Relaxed surfaces of Cd3HgSb3As2P3 (P21)

Miller indices refer to the conventional cell with roughly a = 5.7 Å, b = 5.8 Å, c = 20.8 Å, beta = 90.1°. A slab's termination, or an adsorbate's site, needn't be the most stable one. Unless it was free, the lattice is the bulk crystal's, which may come from another functional.

A (001) slab (4 As, 6 Cd, 2 Hg, 6 P and 6 Sb atoms), relaxed in r2SCAN with the first 12 atoms held:
24
Lattice="5.7401 0 0 0 5.7731 0 0 0 33.5258" pbc="T T F"
Hg 5.002 2.302 12.34
P 3.242 4.089 12.836
As 4.225 0.027 14.024
Sb 1.373 2.935 14.143
As 0.225 4.817 15.494
Cd 2.303 0.747 15.763
Cd 5.013 3.53 17.591
P 3.276 1.653 17.954
Sb 1.439 2.701 19.279
Sb 4.291 5.588 19.396
P 2.455 4.54 20.722
Cd 0.718 0.643 21.085
P 5.555 4.212 7.395
Cd 3.767 2.463 7.721
Sb 4.345 0.047 8.949
Sb 1.365 3.109 9.002
P 0.353 1.18 10.349
Cd 2.178 5.16 10.785
Cd 3.508 3.651 22.878
As 5.527 1.917 23.194
Sb 4.265 0.109 24.548
As 1.633 2.807 24.615
Hg 0.98 5.164 25.682
P 2.587 1.304 26.067

A (10-1) slab (8 As, 12 Cd, 4 Hg, 12 P and 12 Sb atoms), relaxed in r2SCAN with the first 18 atoms held:
48
Lattice="5.7731 0 0 0 21.5055 0 0 0 25.3674" pbc="T T F"
P 1.653 21.046 10.682
Sb 5.588 1.202 11.276
Sb 3.033 11.927 11.296
As 1.93 5.174 11.437
Hg 5.189 8.471 11.524
Cd 5.127 13.823 11.554
P 4.089 16.105 12.015
Cd 3.53 21.16 12.453
As 0.027 17.512 12.645
As 2.913 7.055 12.722
Cd 0.643 3.407 12.915
P 1.203 8.463 13.353
Cd 2.24 10.744 13.813
Hg 2.302 16.096 13.843
As 4.817 19.393 13.931
Sb 2.701 1.86 14.091
Sb 0.147 12.64 14.071
P 4.54 3.521 14.685
As 2.268 4.903 7.171
P 0.978 6.751 7.77
Cd 0.521 3.182 7.975
Sb 0.026 11.029 8.328
As 4.294 18.885 8.517
Sb 2.896 21.287 8.494
Cd 2.01 8.872 8.732
P 4.493 1.774 9.119
Hg 2.119 14.82 9.154
Cd 3.514 4.281 9.419
P 4.037 10.063 9.938
P 1.042 12.728 9.892
Sb 5.749 6.136 9.991
Sb 2.798 17.312 9.979
Cd 0.327 18.908 10.42
Cd 3.214 5.659 14.948
Sb 5.685 7.255 15.388
P 1.15 14.505 15.429
Sb 2.862 18.431 15.377
P 3.928 11.839 15.476
Cd 0.628 20.287 15.949
P 1.607 1.288 16.249
Hg 5.005 9.748 16.213
Cd 4.896 15.695 16.635
Sb 0.009 3.28 16.873
As 1.408 5.682 16.85
Sb 2.912 13.538 17.039
Cd 3.408 21.385 17.392
P 3.864 17.817 17.598
As 5.154 19.664 18.196

A (001) slab (4 As, 6 Cd, 2 Hg, 6 P and 6 Sb atoms), relaxed in r2SCAN with the first 12 atoms held:
24
Lattice="5.7401 0 0 0 5.7731 0 0 0 33.2779" pbc="T T F"
Cd 3.428 3.633 12.512
As 5.505 1.93 12.781
Sb 4.357 0.048 14.131
As 1.506 2.913 14.25
P 2.489 1.203 15.439
Hg 0.729 5.189 15.934
Cd 3.541 2.24 17.515
P 5.369 4.053 17.915
Sb 4.296 0.147 19.274
Sb 1.43 3.033 19.326
P 0.357 1.167 20.685
Cd 2.185 5.127 21.085
P 3.09 1.527 7.359
Cd 4.838 3.315 7.683
Sb 1.507 2.648 8.911
Sb 4.256 5.706 8.966
P 2.487 4.546 10.313
Cd 0.733 0.611 10.711
Hg 4.972 2.367 22.598
P 3.221 4.105 23.173
As 4.318 5.759 24.35
Sb 1.293 2.989 24.472
Cd 2.033 0.514 25.553
As 0.045 4.639 26.026

A (013) slab (12 As, 18 Cd, 6 Hg, 18 P and 18 Sb atoms), relaxed in r2SCAN with the first 26 atoms held:
72
Lattice="5.7401 0 0 0.0047 27.0102 0 0 0 27.3949" pbc="T T F"
Sb 1.444 9.181 11.345
Sb 4.305 22.874 11.62
Cd 2.308 14.328 12.02
Cd 3.551 25.565 12.099
Cd 2.194 20.975 12.173
Sb 4.362 3.448 12.677
Sb 1.378 16.974 12.661
P 3.247 18.717 12.708
Hg 0.734 1.659 13.348
As 5.51 5.691 13.255
P 0.366 22.445 13.308
Sb 4.296 10.942 13.635
P 2.46 9.252 13.681
P 5.379 26.422 13.746
Sb 1.44 24.684 13.869
P 3.281 13.228 14.121
P 2.493 3.185 14.402
Cd 3.432 6.99 14.39
As 4.23 18.902 14.783
As 1.51 5.194 14.952
As 0.23 17.144 14.971
Cd 5.017 14.709 15.328
Cd 0.723 10.178 15.353
Hg 5.007 21.653 15.449
Sb 1.444 12.882 15.775
Sb 4.305 26.575 16.05
Sb 4.672 18.955 6.762
Cd 3.739 21.244 7.948
Sb 1.241 13.647 7.971
Cd 2.595 17.523 8.097
Sb 4.24 26.823 8.09
P 3.331 15.084 8.202
As 5.643 1.94 8.62
Cd 2.387 11.265 8.641
P 0.383 18.696 8.84
Sb 4.376 7.092 9.021
Hg 0.495 25.18 9.183
P 5.385 22.732 9.311
Sb 1.384 20.947 9.472
Cd 3.584 3 9.831
P 3.461 9.376 9.856
P 2.926 5.467 9.999
P 2.498 26.526 10.016
As 4.153 15.222 10.336
As 0.247 13.54 10.42
As 1.468 1.514 10.521
Cd 5.089 11.129 10.935
Cd 0.839 6.457 10.969
Hg 4.994 17.914 10.981
Cd 3.7 2.3 16.454
Cd 2.296 18.069 16.456
Cd 2.235 24.618 16.563
P 3.183 22.338 17.138
Sb 4.277 7.127 17.19
Sb 1.254 20.649 17.197
P 0.085 3.251 17.448
P 0.554 26.334 17.598
As 5.468 9.395 17.65
Hg 0.819 5.59 18.045
Sb 4.246 14.742 18.039
P 2.436 13.028 18.143
Sb 1.487 1.593 18.45
Cd 3.23 10.588 18.491
P 3.285 17.028 18.561
Hg 5.185 24.495 18.823
P 2.544 7.011 19.098
As 3.976 22.328 19.339
Cd 5.4 18.25 19.424
As 1.401 8.957 19.475
Cd 0.875 14.572 19.552
As 0.217 20.87 19.562
Sb 1.839 16.889 20.661

A (10-3) slab (12 As, 18 Cd, 6 Hg, 18 P and 18 Sb atoms), relaxed in r2SCAN:
72
Lattice="5.7731 0 0 0 26.9438 0 0 0 27.5539" pbc="T T F"
Sb 0.424 6.656 6.739
Cd 4.133 5.127 7.946
Sb 2.468 1.094 8.002
P 4.537 2.574 7.981
Hg 5.011 8.728 8.043
Sb 5.739 14.356 7.979
P 1.204 16.498 8.407
Cd 3.799 25.76 8.707
As 1.922 6.393 8.91
Cd 1.924 12.659 9.126
P 1.145 10.209 9.287
As 0.045 21.731 9.331
As 2.794 8.632 9.515
Cd 5.193 17.801 9.625
P 4.011 14 9.886
P 4.38 20.252 9.928
As 5.062 23.974 10.073
Sb 5.448 2.738 10.289
Sb 2.927 16.238 10.267
P 1.6 1.041 10.405
Cd 0.623 5.382 10.967
Hg 2.515 21.025 11.424
Cd 0.845 25.772 11.399
Sb 0.029 10.445 11.573
Sb 2.991 23.826 11.621
Hg 5.22 13.218 11.936
Cd 3.436 1.841 12.043
Cd 3.612 8.602 12.076
P 4.538 6.267 12.559
Sb 5.761 18.079 12.588
Sb 2.677 4.531 12.729
Cd 2.146 16.198 13.007
P 1.007 20.262 13.272
As 1.85 10.136 13.402
As 2.915 12.356 13.629
P 1.212 13.913 13.65
P 4.098 24.033 13.903
As 0.028 25.591 13.925
As 4.736 0.867 14.151
P 3.893 17.684 14.282
Cd 5.033 21.749 14.547
Sb 5.563 6.472 14.825
P 1.651 4.736 14.995
Sb 2.875 19.868 14.965
Cd 0.726 2.401 15.477
Cd 0.549 9.162 15.511
Hg 2.334 24.728 15.618
Sb 0.105 14.121 15.932
Sb 2.916 0.558 15.981
Hg 5.401 16.922 16.13
Cd 3.732 12.175 16.155
Cd 3.51 5.621 16.586
P 4.486 9.962 17.149
Sb 2.562 8.265 17.265
Sb 0.04 21.709 17.287
As 2.176 13.973 17.481
P 1.494 17.694 17.626
P 1.124 23.947 17.668
Cd 2.307 20.146 17.929
As 5.68 2.371 18.039
As 2.932 16.216 18.223
P 4.031 0.794 18.266
Cd 4.81 25.288 18.428
As 4.808 4.61 18.644
Cd 0.913 12.186 18.847
P 4.09 21.449 19.147
Hg 2.124 2.275 19.511
Cd 1.246 5.875 19.608
P 1.651 8.429 19.573
Sb 5.354 9.908 19.552
Sb 2.853 23.591 19.575
Sb 3.31 4.347 20.815
